Relaxed structures: Co3In7

One point defect at a time was put into Co3In7: In vacancy (4-fold site); In vacancy (7-fold site); Co-on-In antisite (7-fold site). The perfect cell has 40 atoms. Its lattice was held, and the atoms relaxed.

Co3In7 (Im-3m), spin-polarized, relaxed in r2SCAN:
{"group": "Im-3m", "cell": {"a": 9.267}, "sites": [["Co", "12e", 0, 0, 0.369], ["In", "12d", 0, 0.25, 0.5], ["In", "16f", 0.16, 0.16, 0.16]]}

Co3In7 (Im-3m), spin-polarized, relaxed in PBEsol:
{"group": "Im-3m", "cell": {"a": 9.11}, "sites": [["Co", "12e", 0, 0, 0.3597], ["In", "12d", 0, 0.25, 0.5], ["In", "16f", 0.1594, 0.1594, 0.1594]]}

Co3In7 (Im-3m), spin-polarized, relaxed in r2SCAN+rVV10:
{"group": "Im-3m", "cell": {"a": 9.215}, "sites": [["Co", "12e", 0, 0, 0.368], ["In", "12d", 0, 0.25, 0.5], ["In", "16f", 0.1601, 0.1601, 0.1601]]}

A neutral In vacancy (4-fold site) in Co3In7 (Im-3m), 40-atom cell, spin-polarized, relaxed in r2SCAN:
{"group": "P-4m2", "cell": {"a": 9.267, "c": 9.267}, "sites": [["Co", "2g", 0, 0.5, 0.6306], ["Co", "2g", 0, 0.5, 0.8948], ["Co", "4j", 0, 0.1324, 0.251], ["Co", "4k", 0.366, 0.5, 0.2495], ["In", "1a", 0, 0, 0], ["In", "1c", 0.5, 0.5, 0.5], ["In", "1d", 0, 0, 0.5], ["In", "4j", 0, 0.2509, 0.7531], ["In", "4k", 0.2542, 0.5, 0.7816], ["In", "8l", 0.1564, 0.3402, 0.4199], ["In", "8l", 0.1601, 0.3369, 0.0956]]}

A neutral In vacancy (4-fold site) in Co3In7 (Im-3m), 40-atom cell, spin-polarized, relaxed in PBEsol:
{"group": "P-4m2", "cell": {"a": 9.11, "c": 9.11}, "sites": [["Co", "2g", 0, 0.5, 0.6137], ["Co", "2g", 0, 0.5, 0.8934], ["Co", "4j", 0, 0.1411, 0.2505], ["Co", "4k", 0.3629, 0.5, 0.2517], ["In", "1a", 0, 0, 0], ["In", "1c", 0.5, 0.5, 0.5], ["In", "1d", 0, 0, 0.5], ["In", "4j", 0, 0.2495, 0.7504], ["In", "4k", 0.2521, 0.5, 0.7673], ["In", "8l", 0.1585, 0.3405, 0.4121], ["In", "8l", 0.1606, 0.3404, 0.0928]]}

A neutral In vacancy (4-fold site) in Co3In7 (Im-3m), 40-atom cell, spin-polarized, relaxed in r2SCAN+rVV10:
{"group": "P-4m2", "cell": {"a": 9.215, "c": 9.215}, "sites": [["Co", "2g", 0, 0.5, 0.6293], ["Co", "2g", 0, 0.5, 0.8953], ["Co", "4j", 0, 0.1331, 0.251], ["Co", "4k", 0.3655, 0.5, 0.2491], ["In", "1a", 0, 0, 0], ["In", "1c", 0.5, 0.5, 0.5], ["In", "1d", 0, 0, 0.5], ["In", "4j", 0, 0.2509, 0.7531], ["In", "4k", 0.2541, 0.5, 0.7807], ["In", "8l", 0.1567, 0.3402, 0.4194], ["In", "8l", 0.1603, 0.3369, 0.0954]]}

A neutral In vacancy (7-fold site) in Co3In7 (Im-3m), 40-atom cell, spin-polarized, relaxed in r2SCAN:
{"group": "R3m", "cell": {"a": 13.105, "c": 16.05}, "sites": [["Co", "9b", 0.0944, 0.5472, 0.0409], ["Co", "9b", 0.0993, 0.5497, 0.5445], ["Co", "9b", 0.2033, 0.4067, 0.7893], ["Co", "9b", 0.2131, 0.4262, 0.2798], ["In", "3a", 0, 0, 0.3373], ["In", "3a", 0, 0, 0.6599], ["In", "3a", 0, 0, 0.8412], ["In", "9b", 0.0846, 0.1692, 0.0904], ["In", "9b", 0.1042, 0.2084, 0.5458], ["In", "9b", 0.2157, 0.1079, 0.9561], ["In", "9b", 0.2217, 0.4435, 0.0991], ["In", "18c", 0.0825, 0.4123, 0.4114], ["In", "18c", 0.0856, 0.4166, 0.9161]]}

A neutral In vacancy (7-fold site) in Co3In7 (Im-3m), 40-atom cell, spin-polarized, relaxed in PBEsol:
{"group": "R3m", "cell": {"a": 12.884, "c": 15.779}, "sites": [["Co", "9b", 0.0982, 0.5491, 0.5439], ["Co", "9b", 0.0982, 0.5491, 0.0422], ["Co", "9b", 0.2039, 0.4078, 0.7884], ["Co", "9b", 0.215, 0.4299, 0.2784], ["In", "3a", 0, 0, 0.3331], ["In", "3a", 0, 0, 0.6543], ["In", "3a", 0, 0, 0.8394], ["In", "9b", 0.0856, 0.1712, 0.0876], ["In", "9b", 0.1058, 0.2117, 0.5459], ["In", "9b", 0.21, 0.105, 0.9525], ["In", "9b", 0.2196, 0.1098, 0.4385], ["In", "18c", 0.0817, 0.4116, 0.9179], ["In", "18c", 0.0881, 0.4162, 0.4123]]}

A neutral In vacancy (7-fold site) in Co3In7 (Im-3m), 40-atom cell, spin-polarized, relaxed in r2SCAN+rVV10:
{"group": "R3m", "cell": {"a": 13.032, "c": 15.961}, "sites": [["Co", "9b", 0.0946, 0.5473, 0.0411], ["Co", "9b", 0.0995, 0.5497, 0.5452], ["Co", "9b", 0.2034, 0.4068, 0.7893], ["Co", "9b", 0.2133, 0.4265, 0.2796], ["In", "3a", 0, 0, 0.3362], ["In", "3a", 0, 0, 0.6597], ["In", "3a", 0, 0, 0.8411], ["In", "9b", 0.0847, 0.1695, 0.0896], ["In", "9b", 0.1042, 0.2084, 0.5455], ["In", "9b", 0.2161, 0.108, 0.9557], ["In", "9b", 0.2216, 0.4433, 0.0993], ["In", "18c", 0.0833, 0.4128, 0.4117], ["In", "18c", 0.0852, 0.4163, 0.9163]]}

A neutral Co-on-In antisite (7-fold site) in Co3In7 (Im-3m), 40-atom cell, spin-polarized, relaxed in r2SCAN:
{"group": "R3m", "cell": {"a": 13.105, "c": 16.05}, "sites": [["Co", "3a", 0, 0, 0.1608], ["Co", "9b", 0.0846, 0.5423, 0.5456], ["Co", "9b", 0.0876, 0.5438, 0.0454], ["Co", "9b", 0.2111, 0.4222, 0.2895], ["Co", "9b", 0.2148, 0.4297, 0.79], ["In", "3a", 0, 0, 0.3291], ["In", "3a", 0, 0, 0.6615], ["In", "3a", 0, 0, 0.8389], ["In", "9b", 0.1001, 0.2002, 0.0598], ["In", "9b", 0.1061, 0.2121, 0.5509], ["In", "9b", 0.2144, 0.1072, 0.4415], ["In", "9b", 0.2147, 0.1074, 0.9451], ["In", "18c", 0.0012, 0.2454, 0.2503], ["In", "18c", 0.0016, 0.2542, 0.7507]]}

A neutral Co-on-In antisite (7-fold site) in Co3In7 (Im-3m), 40-atom cell, spin-polarized, relaxed in PBEsol:
{"group": "R3m", "cell": {"a": 12.884, "c": 15.779}, "sites": [["Co", "3a", 0, 0, 0.1496], ["Co", "9b", 0.0916, 0.5458, 0.5483], ["Co", "9b", 0.0921, 0.5461, 0.0465], ["Co", "9b", 0.2139, 0.4277, 0.2881], ["Co", "9b", 0.2213, 0.4426, 0.7894], ["In", "3a", 0, 0, 0.3217], ["In", "3a", 0, 0, 0.6611], ["In", "3a", 0, 0, 0.8411], ["In", "9b", 0.1031, 0.2062, 0.0564], ["In", "9b", 0.1054, 0.2108, 0.5538], ["In", "9b", 0.2073, 0.1037, 0.4436], ["In", "9b", 0.2137, 0.1069, 0.9452], ["In", "18c", 0.0011, 0.25, 0.2506], ["In", "18c", 0.0025, 0.2529, 0.7515]]}

A neutral Co-on-In antisite (7-fold site) in Co3In7 (Im-3m), 40-atom cell, spin-polarized, relaxed in r2SCAN+rVV10:
{"group": "R3m", "cell": {"a": 13.032, "c": 15.961}, "sites": [["Co", "3a", 0, 0, 0.1599], ["Co", "9b", 0.0849, 0.5424, 0.5459], ["Co", "9b", 0.0882, 0.5441, 0.0458], ["Co", "9b", 0.2112, 0.4223, 0.2894], ["Co", "9b", 0.2154, 0.4308, 0.7898], ["In", "3a", 0, 0, 0.3292], ["In", "3a", 0, 0, 0.6619], ["In", "3a", 0, 0, 0.839], ["In", "9b", 0.1004, 0.2007, 0.059], ["In", "9b", 0.1058, 0.2117, 0.5515], ["In", "9b", 0.2144, 0.1072, 0.442], ["In", "9b", 0.2147, 0.1074, 0.9447], ["In", "18c", 0.0013, 0.2457, 0.2503], ["In", "18c", 0.0017, 0.254, 0.7506]]}
